Relaxed crystal structures

Zr2Co3Be (R-3m), relaxed in r2SCAN:
{"group": "R-3m", "cell": {"a": 4.88, "c": 11.889}, "sites": [["Zr", "6c", 0, 0, 0.3783], ["Co", "9d", 0.5, 0, 0.5], ["Be", "3a", 0, 0, 0]]}

Zr6CoAu (Pm-3), relaxed in r2SCAN:
{"group": "Pm-3", "cell": {"a": 5.452}, "sites": [["Zr", "6f", 0.2459, 0, 0.5], ["Co", "1a", 0, 0, 0], ["Au", "1b", 0.5, 0.5, 0.5]]}

Zr3CoZn2 (P4/mmm), relaxed in r2SCAN:
{"group": "P4/mmm", "cell": {"a": 3.261, "c": 10.019}, "sites": [["Zr", "2g", 0, 0, 0.1582], ["Zr", "1b", 0, 0, 0.5], ["Co", "1c", 0.5, 0.5, 0], ["Zn", "2h", 0.5, 0.5, 0.3284]]}

Zr3CoZn2 (P4/mmm), no spin, relaxed in r2SCAN:
{"group": "P4/mmm", "cell": {"a": 3.262, "c": 9.852}, "sites": [["Zr", "2g", 0, 0, 0.1542], ["Zr", "1b", 0, 0, 0.5], ["Co", "1c", 0.5, 0.5, 0], ["Zn", "2h", 0.5, 0.5, 0.3274]]}

Zr4CoAl2 (Cmmm), relaxed in r2SCAN:
{"group": "Cmmm", "cell": {"a": 5.353, "b": 9.197, "c": 5.361}, "sites": [["Zr", "4k", 0, 0, 0.2526], ["Zr", "4j", 0, 0.3369, 0.5], ["Co", "2b", 0.5, 0, 0], ["Al", "4e", 0.25, 0.25, 0]]}

Zr4CoSi (I422), relaxed in r2SCAN:
{"group": "I422", "cell": {"a": 6.491, "c": 5.424}, "sites": [["Zr", "8j", 0.1627, 0.6627, 0.25], ["Co", "2a", 0, 0, 0], ["Si", "2b", 0, 0, 0.5]]}

Zr4SiP (I422), relaxed in r2SCAN:
{"group": "I422", "cell": {"a": 6.536, "c": 5.305}, "sites": [["Zr", "8j", 0.1592, 0.6592, 0.25], ["P", "2a", 0, 0, 0], ["Si", "2b", 0, 0, 0.5]]}

Zr4GaP (I422), relaxed in r2SCAN:
{"group": "I422", "cell": {"a": 6.59, "c": 5.352}, "sites": [["Zr", "8j", 0.1572, 0.6572, 0.25], ["P", "2a", 0, 0, 0], ["Ga", "2b", 0, 0, 0.5]]}

Zr4BeP (I422), relaxed in r2SCAN:
{"group": "I422", "cell": {"a": 6.463, "c": 5.274}, "sites": [["Zr", "8j", 0.158, 0.658, 0.25], ["P", "2a", 0, 0, 0], ["Be", "2b", 0, 0, 0.5]]}
